Relaxed structures from a DFT study of Mn on Ga's site at the extrinsic stacking fault on (111) in GaAs (F-43m)

They can include metastable forms, forms that only their symmetry keeps from distorting, and reference structures, such as a clean host or a free molecule. Many lattices were held, and may come from another functional. Learned potentials proposed many of the starting structures, and made any amorphous part.

A periodic cell with the fault and a point defect at one site (84 As, 83 Ga and 1 Mn atoms, charge -1, net moment 5 μB), relaxed in r2SCAN:
168
Lattice="12.0318 -6.9465 0 0 13.8931 0 0 0 22.9622" pbc="T T T"
As 6.015 -3.474 2.432
As 10.034 -3.481 2.427
As 4.003 -0.003 2.426
As 8.022 0 2.435
As 2 3.467 2.427
As 6.018 3.474 2.431
As 10.03 3.482 2.427
As 0 6.945 2.432
As 4.011 6.946 2.436
As 8.031 6.944 2.427
As 2.003 10.428 2.427
As 0.001 0 2.464
Ga 8.027 -4.634 3.242
Ga 6.008 -1.154 3.243
Ga 10.028 -1.168 3.243
Ga 4.008 2.313 3.241
Ga 8.03 2.321 3.243
Ga 2.006 5.779 3.244
Ga 6.026 5.793 3.243
Ga 0.001 9.266 3.241
Ga 4.003 9.267 3.244
Ga 1.985 -1.146 3.266
Ga 0.002 2.291 3.266
Ga 10.049 5.801 3.266
As 8.023 -4.632 5.705
As 2.017 -1.164 5.724
As 6.016 -1.159 5.705
As 10.028 -1.157 5.706
As 0.001 2.328 5.724
As 4.01 2.315 5.704
As 8.02 2.317 5.706
As 2.004 5.79 5.706
As 6.016 5.787 5.706
As 10.017 5.783 5.724
As 0 9.264 5.704
As 4.012 9.263 5.706
Ga 10.029 -5.79 6.533
Ga 4.016 -2.318 6.543
Ga 8.023 -2.316 6.527
Ga 2.005 1.157 6.533
Ga 6.016 1.157 6.527
Ga 10.026 1.159 6.527
Ga 0 4.637 6.543
Ga 4.01 4.631 6.528
Ga 8.017 4.629 6.543
Ga 2.006 8.106 6.528
Ga 6.018 8.104 6.528
Ga 0.001 11.58 6.533
As 10.026 -5.788 9.006
As 4.015 -2.318 9.013
As 8.022 -2.316 9.001
As 2.007 1.158 9.006
As 6.015 1.158 9.001
As 10.026 1.158 9.001
As 0 4.636 9.013
As 4.01 4.631 9.002
As 8.017 4.629 9.013
As 2.005 8.105 9.002
As 6.016 8.104 9.002
As 0 11.576 9.006
Ga 8.021 -4.631 9.826
Ga 2.006 -1.159 9.826
Ga 6.019 -1.157 9.826
Ga 10.024 -1.156 9.826
Ga 0 2.316 9.826
Ga 4.011 2.316 9.826
Ga 8.021 2.312 9.826
Ga 2.008 5.791 9.827
Ga 6.013 5.79 9.827
Ga 10.026 5.788 9.826
Ga 0 9.261 9.826
Ga 4.011 9.259 9.827
As 8.02 -4.631 12.279
As 2.005 -1.158 12.279
As 6.017 -1.156 12.278
As 10.024 -1.158 12.278
As 0 2.314 12.279
As 4.012 2.316 12.279
As 8.023 2.313 12.278
As 2.008 5.789 12.279
As 6.015 5.791 12.279
As 10.027 5.789 12.279
As 0 9.26 12.279
As 4.009 9.26 12.279
Ga 6.013 -3.472 13.102
Ga 10.027 -3.474 13.105
Ga 0 -0.001 13.11
Ga 4.01 0 13.105
Ga 8.021 0 13.11
Ga 2.005 3.473 13.106
Ga 6.019 3.475 13.102
Ga 10.027 3.473 13.106
Ga 0 6.942 13.102
Ga 4.01 6.946 13.112
Ga 8.021 6.946 13.106
Ga 2.005 10.419 13.106
As 6.008 -3.469 15.567
As 10.027 -3.476 15.572
As 0 0 15.577
As 4.008 0.001 15.572
As 8.021 -0.001 15.576
As 2.006 3.47 15.572
As 6.024 3.478 15.567
As 10.029 3.474 15.573
As 0 6.937 15.567
As 4.011 6.946 15.579
As 8.024 6.947 15.573
As 2.003 10.421 15.573
Ga 8.013 -4.626 16.387
Ga 2.004 -1.157 16.409
Ga 6.013 -1.155 16.399
Ga 10.026 -1.162 16.399
Ga 0.001 2.314 16.409
Ga 4.021 2.321 16.387
Ga 8.026 2.317 16.399
Ga 2.006 5.784 16.399
Ga 6.02 5.791 16.399
Ga 10.028 5.789 16.409
Ga 0.001 9.251 16.388
Ga 4.007 9.264 16.4
As 8.01 -4.625 18.831
As 4.024 2.323 18.831
As 0.001 9.247 18.832
As 1.998 -1.153 18.857
As 6.011 -1.155 18.85
As 10.026 -1.165 18.85
As 0.001 2.305 18.858
As 8.028 2.318 18.85
As 2.006 5.781 18.851
As 6.023 5.792 18.851
As 10.036 5.793 18.858
As 4.005 9.264 18.851
Ga 10.004 -5.775 19.684
Ga 4.002 -2.31 19.675
Ga 8.014 -2.316 19.668
Ga 2.03 1.171 19.683
Ga 6.021 1.164 19.668
Ga 10.031 1.151 19.668
Ga 0 4.619 19.675
Ga 4.019 4.631 19.668
Ga 8.032 4.636 19.675
Ga 2.003 8.097 19.669
Ga 6.013 8.11 19.668
Ga 0.001 11.55 19.684
As 10.003 -5.774 22.111
As 3.998 -2.308 22.129
As 8.008 -2.304 22.123
As 10.026 1.139 22.123
As 2.033 1.173 22.11
As 6.035 1.165 22.123
As 0.001 4.615 22.129
As 4.027 4.643 22.123
As 8.037 4.639 22.129
As 2.009 8.086 22.123
As 6.001 8.111 22.123
As 0.002 11.549 22.111
Ga 6.004 -3.466 22.932
Ga 10.004 -3.487 22.921
Mn 0.003 0.001 22.935
Ga 4.013 0.027 22.92
Ga 8.023 0 22.937
Ga 2.031 3.46 22.92
Ga 6.031 3.481 22.932
Ga 10.052 3.459 22.92
Ga 0.002 6.931 22.933
Ga 4.012 6.947 22.937
Ga 8.023 6.974 22.921
Ga 1.983 10.406 22.921
